Relaxed surfaces of HfNb11N20 (Pm)

Miller indices refer to the conventional cell with roughly a = 7.8 Å, b = 10.4 Å, c = 5.5 Å, beta = 110.6°. A slab's termination, or an adsorbate's site, needn't be the most stable one. Unless it was free, the lattice is the bulk crystal's, which may come from another functional.

A (40-1) slab (6 Hf, 120 N and 66 Nb atoms), relaxed in r2SCAN with the first 96 atoms held:
192
Lattice="10.3786 0 0 0 20.6654 0 0 0 26.7152" pbc="T T F"
N 1.858 2.014 11.428
N 8.521 2.014 11.428
N 5.189 2.749 11.427
Nb 0 3.087 11.423
Nb 3.221 3.809 11.426
Nb 7.157 3.809 11.426
N 1.363 4.68 11.421
N 9.015 4.68 11.421
N 3.833 5.651 11.411
N 6.545 5.651 11.411
Nb 1.966 6.526 11.429
Nb 8.412 6.526 11.429
Nb 5.189 7.236 11.427
N 0 7.517 11.368
N 3.384 8.351 11.425
N 6.994 8.351 11.425
N 1.866 12.291 11.42
N 8.513 12.291 11.42
N 5.189 13.048 11.421
Hf 0 13.443 11.423
Nb 3.228 14.168 11.423
Nb 7.15 14.168 11.423
N 1.423 15.04 11.428
N 8.956 15.04 11.428
N 3.86 15.991 11.437
N 6.518 15.991 11.437
Nb 1.977 16.876 11.42
Nb 8.401 16.876 11.42
Nb 5.189 17.578 11.421
N 3.382 18.685 11.423
N 6.996 18.685 11.423
N 0 17.859 11.48
N 3.833 0.484 13.344
N 6.545 0.484 13.344
N 0 2.35 13.302
Nb 1.966 1.36 13.363
Nb 8.412 1.36 13.363
Nb 5.189 2.069 13.361
N 3.384 3.185 13.359
N 6.994 3.185 13.359
N 1.866 7.125 13.354
N 8.513 7.125 13.354
N 5.189 7.882 13.355
Hf 0 8.276 13.357
Nb 3.228 9.001 13.357
Nb 7.15 9.001 13.357
N 1.423 9.874 13.362
N 8.956 9.874 13.362
N 3.86 10.824 13.371
N 6.518 10.824 13.371
Nb 1.977 11.71 13.354
Nb 8.401 11.71 13.354
Nb 5.189 12.411 13.355
N 0 12.693 13.414
N 3.382 13.519 13.357
N 6.996 13.519 13.357
N 1.858 17.513 13.361
N 8.521 17.513 13.361
N 5.189 18.248 13.361
Nb 0 18.586 13.357
Nb 3.221 19.308 13.359
Nb 7.157 19.308 13.359
N 1.363 20.179 13.355
N 9.015 20.179 13.355
N 0 17.849 15.235
N 1.866 1.958 15.288
N 8.513 1.958 15.288
N 5.189 2.715 15.289
Hf 0 3.11 15.291
Nb 3.228 3.835 15.291
Nb 7.15 3.835 15.291
N 1.423 4.707 15.296
N 8.956 4.707 15.296
N 3.86 5.658 15.305
N 6.518 5.658 15.305
Nb 1.977 6.543 15.287
Nb 8.401 6.543 15.287
Nb 5.189 7.245 15.289
N 0 7.527 15.347
N 3.382 8.352 15.291
N 6.996 8.352 15.291
N 1.858 12.347 15.295
N 8.521 12.347 15.295
N 5.189 13.081 15.295
Nb 0 13.42 15.29
Nb 3.221 14.142 15.293
Nb 7.157 14.142 15.293
N 1.363 15.012 15.289
N 9.015 15.012 15.289
N 3.833 15.983 15.278
N 6.545 15.983 15.278
Nb 1.966 16.859 15.297
Nb 8.412 16.859 15.297
Nb 5.189 17.568 15.294
N 3.384 18.684 15.293
N 6.994 18.684 15.293
N 4.548 15.644 7.282
N 5.83 15.644 7.282
N 1.685 15.16 7.363
N 8.694 15.16 7.363
N 0 17.904 7.448
N 3.338 18.404 7.435
N 7.04 18.404 7.435
N 1.735 12.458 7.459
N 8.643 12.458 7.459
N 5.189 13.003 7.566
Nb 3.205 13.816 7.628
Nb 7.174 13.816 7.628
Nb 1.785 17.097 7.635
Nb 8.594 17.097 7.635
Nb 0 13.503 7.682
Nb 5.189 17.61 7.682
N 3.894 0.454 9.442
N 6.485 0.454 9.442
N 1.833 7.31 9.444
N 8.546 7.31 9.444
N 3.791 10.805 9.391
N 6.588 10.805 9.391
Nb 5.189 12.297 9.441
N 0 12.947 9.421
Nb 3.195 19.376 9.426
Nb 7.183 19.376 9.426
N 1.436 20.246 9.418
N 8.943 20.246 9.418
N 0 2.259 9.532
N 3.397 3.048 9.463
N 6.982 3.048 9.463
N 5.189 8.082 9.504
N 1.303 9.87 9.511
N 9.076 9.87 9.511
Nb 1.975 11.618 9.47
Nb 8.404 11.618 9.47
N 3.344 13.588 9.464
N 7.035 13.588 9.464
N 1.806 17.424 9.483
N 8.573 17.424 9.483
N 5.189 18.118 9.471
Hf 0 18.705 9.545
Nb 1.966 1.506 9.622
Nb 8.413 1.506 9.622
Nb 5.189 2.109 9.64
Nb 0 8.213 9.617
Nb 3.24 8.826 9.619
Nb 7.139 8.826 9.619
Nb 1.934 1.509 17.112
Nb 8.445 1.509 17.112
Nb 5.189 2.108 17.084
Nb 0 8.221 17.099
Nb 3.236 8.841 17.097
Nb 7.143 8.841 17.097
N 3.397 3.049 17.241
N 6.981 3.049 17.241
N 5.189 8.094 17.207
N 1.307 9.871 17.199
N 9.071 9.871 17.199
N 0 12.874 17.211
N 3.351 13.609 17.247
N 7.028 13.609 17.247
N 1.81 17.403 17.237
N 8.569 17.403 17.237
N 5.189 18.088 17.249
Hf 0 18.693 17.17
N 3.901 0.449 17.327
N 6.477 0.449 17.327
N 0 2.207 17.275
N 1.833 7.316 17.27
N 8.545 7.316 17.27
N 3.787 10.813 17.299
N 6.592 10.813 17.299
Nb 1.942 11.636 17.253
Nb 8.436 11.636 17.253
Nb 5.189 12.27 17.268
Nb 3.191 19.393 17.295
Nb 7.187 19.393 17.295
N 1.432 20.23 17.28
N 8.947 20.23 17.28
Hf 0 13.628 19.047
Nb 5.189 17.655 19.041
N 5.189 12.967 19.146
Nb 3.201 13.772 19.086
Nb 7.178 13.772 19.086
Nb 1.789 17.109 19.091
Nb 8.589 17.109 19.091
N 1.8 12.435 19.223
N 8.578 12.435 19.223
N 0 17.911 19.268
N 3.34 18.425 19.292
N 7.039 18.425 19.292
N 1.722 15.178 19.379
N 8.657 15.178 19.379
N 4.568 15.665 19.489
N 5.811 15.665 19.489

A (100) slab (2 Hf, 40 N and 22 Nb atoms), relaxed in r2SCAN with the first 28 atoms held:
64
Lattice="5.5165 0 0 0 10.3786 0 0 0 29.4887" pbc="T T F"
Nb 0.176 1.966 11.757
Nb 0.176 8.412 11.757
N 0.99 3.833 12.081
N 0.99 6.545 12.081
N 1.903 1.363 12.412
N 1.903 9.015 12.412
Nb 2.72 3.221 12.713
Nb 2.72 7.157 12.713
Nb 3.395 0 12.968
N 3.714 5.189 13.083
N 4.402 1.858 13.34
N 4.402 8.521 13.34
N 2.625 3.382 14.744
N 2.625 6.996 14.744
N 3.418 0 14.981
Nb 3.661 5.189 15.135
Nb 4.318 1.977 15.382
Nb 4.318 8.401 15.382
N 5.153 3.86 15.676
N 5.153 6.518 15.676
N 0.524 1.423 16.018
N 0.524 8.956 16.018
Nb 1.339 3.228 16.328
Nb 1.339 7.15 16.328
Hf 2.018 0 16.582
N 2.387 5.189 16.723
N 3.095 1.866 16.989
N 3.095 8.513 16.989
N 0.275 3.425 7.424
N 0.836 0.078 7.736
N 2.426 6.734 7.919
Nb 1.128 5.085 8.147
Nb 1.467 1.949 8.183
Nb 1.538 8.616 8.231
N 3.428 1.546 8.473
N 2.459 4.024 8.884
N 3.197 9.005 9.034
Nb 4.224 3.246 9.053
Nb 4.009 7.164 9.124
Hf 4.76 0.043 9.282
N 5.241 5.268 9.457
N 0.264 8.453 9.645
N 0.382 1.893 9.729
N 4.032 3.36 11.071
N 3.909 6.962 11.065
N 4.745 0.006 11.391
Nb 5.041 5.178 11.543
N 1.192 3.427 18.371
N 1.198 6.929 18.385
N 1.891 0.001 18.646
Nb 2.381 5.206 18.665
Nb 2.955 2.022 19.045
Nb 2.924 8.345 19.046
N 3.715 3.808 19.446
N 3.725 6.553 19.389
N 4.65 1.322 19.607
N 4.641 9.023 19.643
Nb 0.094 3.073 19.903
Nb 0.07 7.309 19.948
Nb 0.738 0.004 20.084
N 1.524 1.798 20.622
N 1.54 8.58 20.608
N 0.378 4.966 20.947
N 0 5.871 21.61

A (100) slab (6 Hf, 120 N and 66 Nb atoms), relaxed in r2SCAN with the first 84 atoms held:
192
Lattice="5.5165 0 0 0 31.1358 0 0 0 29.4887" pbc="T T F"
N 3.982 3.384 12.525
N 3.982 6.994 12.525
N 3.982 13.763 12.525
N 3.982 17.373 12.525
N 3.982 24.141 12.525
N 3.982 27.752 12.525
N 4.744 0 12.871
Nb 5.028 5.189 12.915
N 4.744 10.379 12.871
Nb 5.028 15.568 12.915
N 4.744 20.757 12.871
Nb 5.028 25.947 12.915
Nb 0.176 1.966 13.161
Nb 0.176 8.412 13.161
Nb 0.176 12.345 13.161
Nb 0.176 18.791 13.161
Nb 0.176 22.723 13.161
Nb 0.176 29.17 13.161
N 0.99 3.833 13.485
N 0.99 6.545 13.485
N 0.99 14.212 13.485
N 0.99 16.924 13.485
N 0.99 24.591 13.485
N 0.99 27.302 13.485
N 1.903 1.363 13.816
N 1.903 9.015 13.816
N 1.903 11.742 13.816
N 1.903 19.394 13.816
N 1.903 22.12 13.816
N 1.903 29.773 13.816
Nb 2.72 3.221 14.117
Nb 2.72 7.157 14.117
Nb 2.72 13.6 14.117
Nb 2.72 17.536 14.117
Nb 2.72 23.978 14.117
Nb 2.72 27.915 14.117
Nb 3.395 0 14.373
Nb 3.395 10.379 14.373
Nb 3.395 20.757 14.373
N 3.714 5.189 14.487
N 3.714 15.568 14.487
N 3.714 25.947 14.487
N 4.402 1.858 14.744
N 4.402 8.521 14.744
N 4.402 12.236 14.744
N 4.402 18.9 14.744
N 4.402 22.615 14.744
N 4.402 29.278 14.744
N 2.625 3.382 16.148
N 2.625 6.996 16.148
N 2.625 13.761 16.148
N 2.625 17.375 16.148
N 2.625 24.14 16.148
N 2.625 27.753 16.148
N 3.418 0 16.385
N 3.418 10.379 16.385
N 3.418 20.757 16.385
Nb 3.661 5.189 16.539
Nb 3.661 15.568 16.539
Nb 3.661 25.947 16.539
Nb 4.318 1.977 16.786
Nb 4.318 8.401 16.786
Nb 4.318 12.356 16.786
Nb 4.318 18.78 16.786
Nb 4.318 22.734 16.786
Nb 4.318 29.159 16.786
N 5.153 3.86 17.08
N 5.153 6.518 17.08
N 5.153 14.239 17.08
N 5.153 16.897 17.08
N 5.153 24.618 17.08
N 5.153 27.275 17.08
N 0.524 1.423 17.422
N 0.524 8.956 17.422
N 0.524 11.801 17.422
N 0.524 19.335 17.422
N 0.524 22.18 17.422
N 0.524 29.713 17.422
Nb 1.339 3.228 17.732
Nb 1.339 7.15 17.732
Nb 1.339 13.607 17.732
Nb 1.339 17.529 17.732
Nb 1.339 23.986 17.732
Nb 1.339 27.907 17.732
N 1.502 0.673 7.972
N 1.502 20.084 7.972
N 1.083 20.984 8.61
N 1.083 30.909 8.61
N 5.512 3.454 8.89
N 5.48 7.009 8.882
N 5.48 13.748 8.882
N 5.512 17.303 8.89
N 5.495 24.176 8.879
N 5.495 27.717 8.879
N 0.759 10.379 9.165
Nb 0.792 5.302 9.416
Nb 0.792 15.455 9.416
Nb 0.781 25.947 9.44
Nb 1.484 2.228 9.578
Nb 1.382 8.486 9.604
Nb 1.382 12.271 9.604
Nb 1.484 18.529 9.578
Nb 1.432 22.901 9.596
Nb 1.432 28.992 9.596
N 2.409 6.494 9.765
N 2.409 14.263 9.765
N 2.435 3.9 9.86
N 2.435 16.857 9.86
N 2.396 24.652 9.875
N 2.396 27.241 9.875
N 3.33 1.442 10.043
N 3.33 19.315 10.043
N 3.295 22.188 10.027
N 3.295 29.705 10.027
N 3.263 8.962 10.123
N 3.263 11.796 10.123
Nb 4.143 3.194 10.411
Nb 4.025 7.186 10.388
Nb 4.025 13.571 10.388
Nb 4.143 17.563 10.411
Nb 4.078 23.924 10.419
Nb 4.078 27.969 10.419
Hf 4.716 10.379 10.715
Hf 4.682 0.028 10.806
Hf 4.682 20.729 10.806
N 5.204 5.205 10.928
N 5.204 15.552 10.928
N 5.185 25.947 10.928
N 0.374 1.79 11.126
N 0.374 18.968 11.126
N 0.347 22.57 11.142
N 0.347 29.323 11.142
N 0.365 8.527 11.161
N 0.365 12.23 11.161
Hf 2.022 10.379 17.947
Hf 2.002 0.053 17.974
Hf 2.002 20.704 17.974
N 2.412 5.182 18.231
N 2.412 15.575 18.231
N 2.334 25.947 18.179
N 3.036 1.866 18.456
N 3.09 8.502 18.455
N 3.09 12.255 18.455
N 3.036 18.891 18.456
N 3.209 22.571 18.479
N 3.209 29.322 18.479
N 1.193 3.348 19.77
N 1.133 7.034 19.765
N 1.133 13.723 19.765
N 1.193 17.41 19.77
N 1.293 23.985 19.871
N 1.293 27.908 19.871
N 1.868 10.379 20.062
N 1.853 20.897 20.178
Nb 2.256 25.947 20.184
N 1.853 30.996 20.178
Nb 2.342 5.246 20.26
Nb 2.342 15.512 20.26
Nb 3.044 22.722 20.313
Nb 3.044 29.171 20.313
Nb 2.816 2.028 20.453
Nb 2.948 8.396 20.469
Nb 2.948 12.361 20.469
Nb 2.816 18.73 20.453
N 4.594 1.224 20.637
N 4.594 19.533 20.637
N 3.783 24.615 20.609
N 3.783 27.278 20.609
N 3.682 6.539 20.87
N 3.682 14.218 20.87
N 3.644 3.73 20.978
N 3.644 17.028 20.978
N 4.618 9.04 21.064
N 4.618 11.718 21.064
Nb 0.112 3.383 21.306
Nb 0.137 7.225 21.311
Nb 0.137 13.532 21.311
Nb 0.112 17.374 21.306
Nb 5.468 24.164 21.279
Nb 5.468 27.729 21.279
Nb 0.382 0.215 21.398
Nb 0.382 20.543 21.398
Nb 0.699 10.379 21.502
N 0.793 5.181 21.702
N 0.793 15.577 21.702
N 4.784 22.315 21.657
N 4.784 29.578 21.657
N 0.873 25.947 21.788
N 1.29 1.877 22.07
N 1.469 8.562 22.055
N 1.469 12.196 22.055
N 1.29 18.88 22.07
